Relaxed structures: amorphous Si75Y13Sr12 oxide

A learned potential made each cell by melting and quenching, and DFT then relaxed it at 0 K.

A cell of the glass, with its volume free (O64Si27Sr4Y4), relaxed in r2SCAN+rVV10:
99
Lattice="11.2177 0 0 0 11.2177 0 0 0 11.2177" pbc="T T T"
O 9.519 8.563 0.028
O 4.444 3.147 0.334
O 0.821 8.105 0.388
Si 10.269 4.602 0.453
O 7.376 1.499 0.606
O 3.996 5.726 0.608
Si 10.555 7.473 0.562
O 8.816 4.293 1.013
O 0.171 10.523 0.985
O 7.162 8.733 1.059
O 0.041 1.83 1.439
Si 4.709 4.42 1.361
O 6.288 4.602 1.417
Sr 3.265 7.935 1.532
O 0.136 4.412 1.695
O 9.255 0.396 2.137
O 10.217 7.203 2.131
Si 10.868 0.251 2.157
Si 7.757 1.047 2.152
Si 7.059 9.383 2.521
O 6.766 10.977 2.506
Si 0.433 3.094 2.562
O 4.067 4.28 2.808
O 1.94 2.846 2.914
O 1.557 7.455 3.102
Sr 7.834 4.435 3.22
O 5.765 8.7 3.2
O 7.441 2.122 3.265
Si 0.012 7.324 3.381
O 0.365 0.028 3.531
O 8.35 9.152 3.456
O 10.619 2.942 3.795
Si 3.185 3.379 3.846
O 4.133 6.924 3.939
O 11.108 5.896 4.211
O 10.693 8.547 4.334
O 4.004 2.164 4.424
Si 5.356 7.755 4.483
Sr 5.733 0.77 4.836
Si 9.276 9.194 4.786
O 6.617 6.768 4.901
O 2.593 4.3 5.024
Y 2.378 6.463 5.13
Si 10.852 2.595 5.413
O 9.494 10.675 5.385
O 8.88 5.714 5.518
O 2.404 8.746 5.54
Y 1.08 10.616 5.631
Si 10.505 5.552 5.687
O 5.089 8.797 5.711
O 0.876 1.686 5.773
O 9.437 1.965 5.91
O 8.52 8.308 5.894
Si 7.804 6.871 6.012
O 3.495 10.989 5.979
O 10.895 4.07 6.117
Si 3.675 9.423 6.296
Si 9.161 0.526 6.595
O 0.082 6.603 6.599
Sr 3.15 2.301 6.804
O 5.65 2.109 6.922
O 7.616 0.424 6.965
O 11.168 9.22 6.995
O 3.203 6.474 7.111
O 7.397 6.619 7.521
Si 11.145 7.821 7.745
O 10.128 0.304 7.859
Si 6.332 1.025 7.858
O 3.494 8.99 7.912
O 1.628 0.09 7.977
O 5.447 10.946 8.131
Si 2.869 7.479 8.288
O 9.765 7.393 8.506
O 1.281 7.581 8.636
Si 0.233 11.174 8.743
Si 8.306 6.725 8.896
O 3.589 1.862 9.286
O 6.905 1.572 9.359
Y 3.727 10.877 9.401
O 8.419 5.286 9.559
O 3.097 4.45 9.695
O 3.616 7.092 9.701
O 0.168 9.83 9.672
O 5.633 5.173 9.818
O 7.512 7.854 9.794
O 0.153 1.063 9.969
Si 4.158 5.626 10.143
Si 3.303 2.973 10.377
O 7.857 10.485 10.441
Si 6.762 0.486 10.631
O 10.686 3.453 10.592
Y 7.18 3.933 10.652
Si 7.991 8.934 10.879
O 5.307 11.164 10.927
Si 0.415 2.22 10.984
O 10.559 6.054 11.047
Si 0.961 9.66 11.08
O 2.537 9.904 11.053
O 1.938 2.617 11.188

A cell of the glass, with its volume free (O64Si27Sr4Y4), relaxed in r2SCAN+rVV10:
99
Lattice="11.3264 0 0 0 11.3264 0 0 0 11.3264" pbc="T T T"
O 5.363 5.368 0.134
Si 8.752 7.9 0.182
O 8.054 0.745 0.305
O 10.504 2.451 0.254
O 8.62 9.506 0.438
Si 3.082 10.257 0.669
O 3.191 6.801 0.861
O 3.757 0.351 0.986
Sr 7.423 4.866 1.032
O 1.763 2.82 1.106
O 1.513 10.122 1.092
O 8.978 7.114 1.599
O 3.845 9.198 1.643
Si 7.738 1.206 1.869
O 6.152 0.865 2.066
Si 3.223 7.779 2.095
Si 4.561 0.985 2.274
O 8.057 2.699 2.295
O 4.032 2.524 2.429
Si 1.02 9.552 2.527
Si 2.455 3.009 2.558
O 1.61 7.967 2.592
O 10.775 9.788 2.684
O 8.699 0.248 2.848
O 2.159 4.467 3.138
Si 8.848 7.484 3.176
O 4.087 7.273 3.337
O 8.43 9.027 3.418
O 1.785 1.857 3.514
Si 9.45 10.279 3.541
O 4.221 0.108 3.599
O 7.486 6.654 3.584
O 1.825 10.246 3.714
O 10.193 7.101 3.984
Y 1.212 6.055 4.196
Si 3.162 10.644 4.532
Sr 9.249 1.943 4.696
Si 4 7.672 4.935
O 9.786 10.686 5.043
Si 1.724 1.713 5.125
Si 6.944 6.571 5.123
O 3.865 9.305 5.121
O 6.959 4.95 5.344
O 2.718 6.904 5.477
O 5.476 7.202 5.488
O 2.554 0.379 5.612
O 0.212 1.869 5.605
O 2.606 2.988 5.756
O 0.022 5.528 5.875
O 7.977 7.257 6.137
Y 10.175 7.252 6.228
O 6.824 2.615 6.446
O 4.821 4.389 6.627
O 0.35 9.01 6.585
Si 6.434 4.172 6.653
O 8.732 1.011 6.895
Si 3.625 3.367 6.942
Sr 0.286 3.61 7.297
Y 10.101 10.744 7.348
O 6.402 0.01 7.444
Si 7.299 1.415 7.491
O 4.336 2.079 7.615
O 9.396 3.585 8.004
O 7.078 4.923 7.978
Si 1.07 8.765 8.002
O 2.627 4.038 8.052
O 2.642 8.501 8.198
O 9.367 8.643 8.194
O 11.196 1.204 8.422
Sr 6.858 7.572 8.46
O 5.024 9.409 8.496
O 2.484 0.654 8.597
O 9.346 6.158 8.551
O 0.307 7.421 8.586
Si 8.548 4.704 8.773
O 0.669 10.118 8.888
Si 5.872 10.772 8.863
Si 3.827 1.444 9.02
O 7.263 1.883 9.003
Si 10.09 7.522 9.126
Si 1.01 0.382 9.211
Si 3.773 8.745 9.318
O 4.902 0.452 9.642
O 9.343 11.128 9.62
Si 2.583 3.88 9.689
Y 9.296 2.092 9.798
O 4.413 7.377 9.901
O 6.949 10.193 9.914
O 1.061 3.408 10.006
O 3.58 2.659 10.061
O 8.434 4.25 10.287
O 2.942 5.285 10.276
O 3.224 9.74 10.466
O 7.599 7.232 10.668
O 10.177 7.697 10.709
Si 8.279 10.706 10.732
O 1.112 0.857 10.753
Si 4.105 6.151 11.007
Si 0.72 2.372 11.304

A cell of the glass, with its volume free (O63Si26Sr5Y4), relaxed in r2SCAN+rVV10:
98
Lattice="11.2248 0 0 0 11.2248 0 0 0 11.2248" pbc="T T T"
O 1.75 9.717 0.142
Sr 9.836 7.987 0.342
Si 2.091 8.094 0.35
O 2.855 4.867 0.667
O 0.769 7.304 0.826
O 2.314 1.447 1.032
Si 6.799 5.356 1.019
O 7.469 6.822 1.336
O 8.498 0.701 1.377
O 4.638 2.979 1.538
O 7.58 4.062 1.537
O 3.167 7.897 1.518
O 7.901 9.313 1.514
Y 6.601 2.053 1.574
Si 4.036 4.421 1.689
O 5.276 5.508 1.655
O 11.045 2.217 2.096
O 10.203 10.019 2.189
Si 8.664 10.601 2.229
Si 1.275 1.593 2.283
Si 7.164 8.091 2.321
O 10.197 6.619 2.566
Sr 3.794 10.053 2.602
O 1.256 0.077 2.883
Y 1.193 6.71 2.907
O 5.739 8.434 2.859
O 5.777 0.605 3.071
O 3.208 4.794 3.1
Si 0.251 10.09 3.225
O 1.155 8.812 3.311
O 2.167 2.386 3.375
Y 9.831 3.221 3.646
O 0.653 4.572 3.723
O 8.055 7.761 3.686
O 7.807 2.123 3.754
O 8.028 10.705 3.766
Si 2.083 3.88 3.949
Si 9.354 6.785 3.885
Sr 4.534 6.652 4.039
Si 7.002 0.771 4.115
O 8.902 5.329 4.499
O 10.669 10.349 4.626
O 4.168 9.174 4.827
O 6.245 5.364 4.942
O 2.186 6.743 5.048
O 10.244 7.604 5.014
O 10.713 2.253 5.312
O 2.684 3.768 5.434
Sr 6.774 8.888 5.587
Si 10.212 9.188 5.62
O 6.498 0.545 5.677
Si 7.623 5.287 5.691
O 3.991 1.482 6.135
Si 3.553 9.588 6.234
O 2.24 10.562 6.292
O 8.08 3.872 6.442
O 8.901 9.256 6.496
Si 2.939 2.664 6.575
O 7.936 6.614 6.58
Si 2.522 6.862 6.599
Si 5.258 0.67 6.749
O 0.208 8.92 6.692
Si 11.145 1.806 6.777
O 3.838 5.912 6.87
O 4.802 10.344 7.016
O 1.486 2.193 7.114
O 3.128 8.295 7.09
O 11.116 0.22 7.169
Si 0.976 10.247 7.262
Y 9.947 7.032 7.383
O 3.781 3.409 7.722
Si 9.059 3.74 7.749
O 1.309 6.547 7.665
O 9.985 2.373 7.837
O 10.001 5.002 7.851
Si 4.311 4.9 8.019
O 5.932 4.934 8.15
O 5.778 1.218 8.177
O 1.374 9.877 8.762
O 8.051 3.542 9.065
Si 1.052 6.757 9.305
O 10.793 7.39 9.375
Si 6.62 4.247 9.45
O 3.676 5.27 9.456
Si 5.451 1.507 9.76
O 1.077 5.262 9.948
O 5.574 3.131 9.983
O 2.276 7.575 10.015
O 1.179 0.771 10.101
O 2.331 3.042 10.103
O 3.939 1.002 10.16
Si 0.813 10.4 10.201
Sr 9.154 1.02 10.253
Si 2.492 4.608 10.344
O 10.465 10.236 10.43
O 6.795 5.359 10.604
O 6.598 0.946 10.727
Si 2.483 1.559 10.659

A cell of the glass, with its volume free (O67Si27Sr4Y6), relaxed in r2SCAN+rVV10:
104
Lattice="11.485 0 0 0 11.485 0 0 0 11.485" pbc="T T T"
O 1.767 8.781 0.043
O 10.976 7.313 0.102
O 2.101 11.445 0.219
Sr 8.707 2.97 0.254
O 1.816 6.19 0.416
O 4.761 11.461 0.585
Si 0.949 7.559 0.711
Si 8.539 9.657 0.745
Si 5.76 10.167 0.663
O 7.292 10.745 0.844
O 7.934 8.203 0.971
O 6.515 3.403 1.215
Si 2.334 4.805 1.181
Si 3.304 0.299 1.282
O 6.198 6.079 1.275
O 3.334 1.815 1.798
O 5.261 9.174 1.811
O 9.608 10.062 1.916
O 3.692 5.17 1.96
Si 6.562 4.731 2.066
O 1.319 4.32 2.319
O 0.84 7.857 2.272
O 8.11 5.023 2.572
O 3.038 10.914 2.614
Y 6.729 7.699 2.737
O 0.467 1.932 3.033
O 8.7 2.415 3.032
O 10.489 4.338 3.247
Si 0.363 3.488 3.335
Si 4.274 5.633 3.406
Si 8.942 3.947 3.458
O 5.705 4.781 3.517
O 4.616 7.189 3.52
Si 9.652 9.788 3.498
Y 2.396 1.321 3.813
Si 0.704 8.25 3.828
Y 3.953 9.341 3.785
O 8.861 8.38 3.898
O 11.181 9.573 3.975
O 6.177 9.614 4.211
O 8.69 10.897 4.274
O 11.442 6.977 4.531
O 2.115 8.472 4.494
O 3.292 5.118 4.58
O 0.863 3.514 4.927
O 8.477 4.001 5.008
O 7.27 6.887 5.149
Si 7.249 10.402 5.097
Y 8.403 1.722 5.189
O 2.735 11.111 5.214
O 3.421 2.543 5.348
Si 8.424 7.942 5.467
O 6.74 0.322 5.67
Si 3.499 4.091 5.822
Y 6.903 4.973 6.142
Si 11.124 6.744 6.088
O 7.89 9.318 6.151
O 9.66 7.383 6.358
O 10.027 1.585 6.456
Si 0.718 4 6.458
O 11.113 5.186 6.488
O 4.91 4.236 6.564
Si 2.254 10.74 6.683
O 2.245 4.449 6.915
O 3.757 6.879 6.907
Sr 5.159 1.694 6.994
O 0.846 7.402 6.965
O 7.326 2.761 7.122
O 2.749 9.256 7.097
O 0.677 10.857 7.067
Si 2.373 7.73 7.299
O 3.104 0.204 7.71
O 0.355 2.978 7.666
Si 10.463 2.09 7.896
O 7.679 5.089 8.159
O 10.099 9.75 8.321
O 5.31 10.318 8.288
Si 7.831 3.495 8.516
Si 4.182 6.7 8.517
Si 11.317 10.812 8.462
O 9.398 2.976 8.751
O 5.458 7.654 8.833
O 10.827 0.821 8.851
O 2.623 7.278 8.918
O 7.607 9.068 8.878
Si 4.078 11.223 8.952
Si 6.035 9.164 9.155
O 4.268 5.325 9.3
O 4.66 1.128 9.424
Si 9.143 9 9.393
Y 1.983 5.044 9.605
O 0.004 5.646 9.607
O 9.41 7.412 9.578
O 0.722 10.305 9.7
O 7.067 3.22 9.909
O 3.307 10.144 9.87
Sr 7.092 6.142 10.443
Si 10.3 6.306 10.465
O 5.778 9.378 10.721
Si 1.937 10.162 10.729
O 9.274 9.825 10.789
O 9.259 5.246 11.066
Sr 4.832 2.718 11.182
O 2.556 3.892 11.351
